Relaxed structures: Im-3m Mo(100) on Fm-3m MgO(100)

8 cells of Mo(100) on 9 of MgO(100), with [011] along [011]; the film is strained by −0.3% and −0.3% in the plane and +0.3% along its normal. The learned potential PET-MAD placed the film on the substrate, for up to three pairs of terminations. DFT then relaxed up to 6 Å on each side of the interface, with the rest of the substrate held and the rest of the film rigid, and the same atoms of each slab alone.

The interface (Mg81Mo64O81), relaxed in r2SCAN+rVV10:
226
Lattice="8.8772 0 0 0 8.8772 0 0 0 43.2" pbc="T T F"
Mg 2.956 0 6.576
Mg 5.915 0 6.576
Mg 8.875 0 6.576
O 1.477 1.479 6.56
O 4.436 1.479 6.56
O 7.396 1.479 6.56
Mg 2.956 2.959 6.576
Mg 5.915 2.959 6.576
Mg 8.875 2.959 6.576
O 1.477 4.438 6.56
O 4.436 4.438 6.56
O 7.396 4.438 6.56
Mg 2.956 5.918 6.576
Mg 5.915 5.918 6.576
Mg 8.875 5.918 6.576
O 1.477 7.397 6.56
O 4.436 7.397 6.56
O 7.396 7.397 6.56
O 2.956 -0.001 8.683
O 5.915 -0.001 8.683
O 8.874 -0.001 8.683
Mg 1.477 1.479 8.664
Mg 4.436 1.479 8.664
Mg 7.395 1.479 8.664
O 2.956 2.958 8.683
O 5.915 2.958 8.683
O 8.874 2.958 8.683
Mg 1.477 4.439 8.664
Mg 4.436 4.439 8.664
Mg 7.395 4.439 8.664
O 2.956 5.918 8.683
O 5.915 5.918 8.683
O 8.874 5.918 8.683
Mg 1.477 7.397 8.664
Mg 4.436 7.397 8.664
Mg 7.395 7.397 8.664
Mg 2.957 0 10.759
Mg 5.916 0 10.759
Mg 8.875 0 10.759
O 1.478 1.479 10.776
O 4.437 1.479 10.776
O 7.396 1.479 10.776
Mg 2.957 2.959 10.759
Mg 5.916 2.959 10.759
Mg 8.875 2.959 10.759
O 1.478 4.438 10.776
O 4.437 4.438 10.776
O 7.396 4.438 10.776
Mg 2.957 5.918 10.759
Mg 5.916 5.918 10.759
Mg 8.875 5.918 10.759
O 1.478 7.397 10.776
O 4.437 7.397 10.776
O 7.396 7.397 10.776
O 0 0 12.859
O 2.959 0 12.859
O 5.918 0 12.859
Mg 1.48 1.48 12.859
Mg 4.439 1.48 12.859
Mg 7.398 1.48 12.859
O 0 2.959 12.859
O 2.959 2.959 12.859
O 5.918 2.959 12.859
Mg 1.48 4.439 12.859
Mg 4.439 4.439 12.859
Mg 7.398 4.439 12.859
O 0 5.918 12.859
O 2.959 5.918 12.859
O 5.918 5.918 12.859
Mg 1.48 7.398 12.859
Mg 4.439 7.398 12.859
Mg 7.398 7.398 12.859
Mg 0 0 14.951
Mg 2.959 0 14.951
Mg 5.918 0 14.951
O 1.48 1.48 14.951
O 4.439 1.48 14.951
O 7.398 1.48 14.951
Mg 0 2.959 14.951
Mg 2.959 2.959 14.951
Mg 5.918 2.959 14.951
O 1.48 4.439 14.951
O 4.439 4.439 14.951
O 7.398 4.439 14.951
Mg 0 5.918 14.951
Mg 2.959 5.918 14.951
Mg 5.918 5.918 14.951
O 1.48 7.398 14.951
O 4.439 7.398 14.951
O 7.398 7.398 14.951
O 0 0 17.044
O 2.959 0 17.044
O 5.918 0 17.044
Mg 1.48 1.48 17.044
Mg 4.439 1.48 17.044
Mg 7.398 1.48 17.044
O 0 2.959 17.044
O 2.959 2.959 17.044
O 5.918 2.959 17.044
Mg 1.48 4.439 17.044
Mg 4.439 4.439 17.044
Mg 7.398 4.439 17.044
O 0 5.918 17.044
O 2.959 5.918 17.044
O 5.918 5.918 17.044
Mg 1.48 7.398 17.044
Mg 4.439 7.398 17.044
Mg 7.398 7.398 17.044
Mg 0.002 0.003 19.144
Mg 2.96 0.001 19.147
Mg 5.916 0.002 19.144
O 1.481 1.48 19.146
O 4.439 1.48 19.148
O 7.396 1.479 19.146
Mg 2.961 2.957 19.144
Mg 5.917 2.958 19.147
Mg 8.875 2.956 19.144
O 1.481 4.437 19.142
O 4.438 4.437 19.146
O 7.396 4.437 19.139
Mg 0 5.918 19.137
Mg 2.962 5.92 19.143
Mg 5.915 5.916 19.144
O 1.481 7.399 19.139
O 4.439 7.399 19.146
O 7.397 7.399 19.142
O 0.026 0.002 21.246
O 5.908 0.01 21.233
O 2.97 2.949 21.234
O 8.852 2.956 21.245
Mg 1.484 4.434 21.238
Mg 7.406 4.446 21.225
O 0 5.919 21.223
O 2.962 5.943 21.245
O 5.916 5.892 21.245
Mg 1.472 7.389 21.224
Mg 7.393 7.402 21.238
Mg 1.476 1.497 21.256
Mg 4.439 1.479 21.257
Mg 7.401 1.462 21.256
O 5.928 2.97 21.272
Mg 4.421 4.442 21.255
Mg 4.456 7.394 21.256
O 2.948 8.866 21.272
O 1.475 4.444 23.239
O 7.403 7.393 23.241
Mg 5.934 2.977 23.328
Mg 0.001 5.918 23.325
Mg 2.941 8.86 23.328
O 7.408 1.445 23.381
O 1.469 1.515 23.381
O 4.438 1.477 23.371
Mg 2.953 2.966 23.387
Mg 8.872 2.975 23.363
O 4.404 4.449 23.383
Mg 2.944 5.924 23.361
Mg 5.934 5.911 23.361
O 4.474 7.387 23.378
Mg 0.007 8.861 23.36
Mg 5.925 8.87 23.385
O 7.416 4.455 23.463
O 1.464 7.38 23.465
Mo 7.725 4.75 25.826
Mo 1.179 7.082 25.824
Mo 7.638 0.646 25.884
Mo 1.263 2.3 25.882
Mo 3.626 4.666 25.882
Mo 5.292 7.168 25.887
Mo 3.547 0.561 25.988
Mo 5.387 2.396 25.999
Mo 1.119 4.816 27.197
Mo 7.798 7.013 27.199
Mo 1.1 0.321 27.313
Mo 7.817 2.631 27.316
Mo 5.61 4.835 27.316
Mo 3.303 6.995 27.311
Mo 5.602 0.331 27.43
Mo 3.311 2.622 27.423
Mo 7.815 4.833 28.935
Mo 1.101 6.995 28.934
Mo 7.804 0.348 28.953
Mo 3.337 0.355 28.97
Mo 1.113 2.604 28.951
Mo 5.578 2.597 28.973
Mo 3.329 4.822 28.953
Mo 5.585 7.007 28.953
Mo 1.126 4.807 30.446
Mo 7.789 7.021 30.447
Mo 1.125 0.363 30.462
Mo 5.571 0.362 30.494
Mo 3.343 2.59 30.492
Mo 7.791 2.589 30.463
Mo 5.571 4.809 30.463
Mo 3.344 7.02 30.462
Mo 3.348 0.366 32.087
Mo 7.787 0.366 32.087
Mo 1.129 2.585 32.087
Mo 5.568 2.585 32.087
Mo 3.348 4.805 32.087
Mo 7.787 4.805 32.087
Mo 1.129 7.024 32.087
Mo 5.568 7.024 32.087
Mo 1.13 0.367 33.625
Mo 5.569 0.367 33.625
Mo 3.349 2.586 33.625
Mo 7.788 2.586 33.625
Mo 1.13 4.806 33.625
Mo 5.569 4.806 33.625
Mo 3.349 7.025 33.625
Mo 7.788 7.025 33.625
Mo 3.352 0.365 35.287
Mo 7.79 0.365 35.287
Mo 1.133 2.585 35.287
Mo 5.571 2.585 35.287
Mo 3.352 4.804 35.287
Mo 7.79 4.804 35.287
Mo 1.133 7.023 35.287
Mo 5.571 7.023 35.287
Mo 1.139 0.369 36.649
Mo 5.578 0.369 36.649
Mo 3.358 2.588 36.649
Mo 7.797 2.588 36.649
Mo 1.139 4.807 36.649
Mo 5.578 4.807 36.649
Mo 3.358 7.027 36.649
Mo 7.797 7.027 36.649

The strained slab of Im-3m Mo(100) alone (Mo64), relaxed in r2SCAN+rVV10:
64
Lattice="8.8772 0 0 0 8.8772 0 0 0 24" pbc="T T F"
Mo 3.355 0.649 6.623
Mo 7.794 0.649 6.623
Mo 1.129 2.294 6.624
Mo 5.569 2.294 6.624
Mo 3.351 4.801 6.692
Mo 7.79 4.8 6.692
Mo 1.123 7.021 6.692
Mo 5.563 7.02 6.692
Mo 1.131 4.824 8.027
Mo 5.57 4.824 8.027
Mo 3.35 6.998 8.027
Mo 7.789 6.998 8.027
Mo 1.132 0.315 8.096
Mo 5.57 0.315 8.095
Mo 3.351 2.629 8.095
Mo 7.789 2.629 8.095
Mo 3.35 0.351 9.687
Mo 7.789 0.351 9.687
Mo 1.131 2.593 9.687
Mo 5.569 2.593 9.687
Mo 3.35 4.814 9.714
Mo 7.788 4.814 9.714
Mo 1.131 7.008 9.714
Mo 5.569 7.008 9.714
Mo 1.13 0.361 11.219
Mo 5.569 0.361 11.219
Mo 3.35 2.582 11.219
Mo 7.788 2.582 11.219
Mo 1.131 4.799 11.211
Mo 5.569 4.799 11.212
Mo 3.35 7.022 11.211
Mo 7.788 7.022 11.211
Mo 3.35 0.362 12.828
Mo 7.788 0.362 12.828
Mo 1.131 2.582 12.828
Mo 5.569 2.582 12.828
Mo 3.35 4.801 12.828
Mo 7.788 4.801 12.828
Mo 1.131 7.02 12.828
Mo 5.569 7.02 12.828
Mo 1.131 0.363 14.366
Mo 5.57 0.363 14.366
Mo 3.351 2.583 14.366
Mo 7.789 2.583 14.366
Mo 1.131 4.802 14.366
Mo 5.57 4.802 14.366
Mo 3.351 7.021 14.366
Mo 7.789 7.021 14.366
Mo 3.353 0.362 16.029
Mo 7.792 0.362 16.029
Mo 1.134 2.581 16.029
Mo 5.573 2.581 16.029
Mo 3.353 4.801 16.029
Mo 7.792 4.801 16.029
Mo 1.134 7.02 16.029
Mo 5.573 7.02 16.029
Mo 1.141 0.365 17.39
Mo 5.579 0.365 17.39
Mo 3.36 2.584 17.39
Mo 7.798 2.584 17.39
Mo 1.141 4.804 17.39
Mo 5.579 4.804 17.39
Mo 3.36 7.023 17.39
Mo 7.798 7.023 17.39
